Relaxed surfaces of Ta2C (P-3m1)

Miller indices refer to the conventional cell with roughly a = 3.1 Å, c = 4.9 Å. A slab's termination, or an adsorbate's site, needn't be the most stable one. Unless it was free, the lattice is the bulk crystal's, which may come from another functional.

A (0001) slab (2 C and 4 Ta atoms), relaxed in r2SCAN:
6
Lattice="3.1103 0 0 -1.5552 2.6936 0 0 0 22.3478" pbc="T T F"
Ta 1.555 0.898 7.483
C 0 0 8.69
Ta 0 1.796 9.932
Ta 1.555 0.898 12.416
C 0 0 13.658
Ta 0 1.796 14.865

A (0001) slab with F added as an adsorbate (8 C, 1 F and 16 Ta atoms), relaxed in r2SCAN with the first 12 atoms held:
25
Lattice="6.2206 0 0 -3.1103 5.3872 0 0 0 22.3478" pbc="T T F"
Ta 1.555 0.898 6.233
Ta 4.665 0.898 6.233
Ta 0 3.591 6.233
Ta 3.11 3.591 6.233
C 0 0 7.44
C 3.11 0 7.44
C -1.555 2.694 7.44
C 1.555 2.694 7.44
Ta 0 1.796 8.682
Ta 3.11 1.796 8.682
Ta -1.555 4.489 8.682
Ta 1.555 4.489 8.682
Ta 1.555 0.898 11.182
Ta 4.665 0.895 11.165
Ta 0.002 3.593 11.165
Ta 3.108 3.593 11.165
C -1.556 2.693 12.323
C 0.004 0.002 12.426
C 3.106 0.002 12.426
C 1.555 2.689 12.426
Ta -0.057 1.829 13.611
Ta 3.167 1.828 13.611
Ta -1.555 4.423 13.611
Ta 1.555 4.489 13.592
F 1.555 0.898 14.878

A (0001) slab with F added as an adsorbate (8 C, 1 F and 16 Ta atoms), relaxed in r2SCAN with the first 12 atoms held:
25
Lattice="6.2206 0 0 -3.1103 5.3872 0 0 0 22.3478" pbc="T T F"
Ta 1.555 0.898 6.233
Ta 4.665 0.898 6.233
Ta 0 3.591 6.233
Ta 3.11 3.591 6.233
C 0 0 7.44
C 3.11 0 7.44
C -1.555 2.694 7.44
C 1.555 2.694 7.44
Ta 0 1.796 8.682
Ta 3.11 1.796 8.682
Ta -1.555 4.489 8.682
Ta 1.555 4.489 8.682
Ta 1.56 0.901 11.154
Ta 4.66 0.901 11.154
Ta 0 3.591 11.154
Ta 3.11 3.586 11.154
C 0 0 12.373
C -1.554 2.695 12.406
C 1.554 2.695 12.406
C 0 5.385 12.406
Ta 0 1.794 13.632
Ta 3.11 1.796 13.606
Ta -1.557 4.49 13.632
Ta 1.557 4.49 13.632
F 0 0 15.007

A (0001) slab with F added as an adsorbate (8 C, 1 F and 16 Ta atoms), relaxed in r2SCAN with the first 12 atoms held:
25
Lattice="6.2206 0 0 -3.1103 5.3872 0 0 0 22.3478" pbc="T T F"
Ta 1.555 0.898 6.233
Ta 4.665 0.898 6.233
Ta 0 3.591 6.233
Ta 3.11 3.591 6.233
C 0 0 7.44
C 3.11 0 7.44
C -1.555 2.694 7.44
C 1.555 2.694 7.44
Ta 0 1.796 8.682
Ta 3.11 1.796 8.682
Ta -1.555 4.489 8.682
Ta 1.555 4.489 8.682
Ta 3.111 3.591 11.136
Ta 1.542 0.906 11.169
Ta 4.681 0.906 11.17
Ta 0.001 3.574 11.17
C 1.559 2.694 12.407
C 4.664 2.694 12.411
C 0.001 5.386 12.356
C 3.112 5.383 12.407
Ta 3.109 1.776 13.565
Ta -1.539 4.5 13.565
Ta 1.541 4.498 13.566
Ta 0.002 1.794 13.833
F -0.034 1.816 15.71
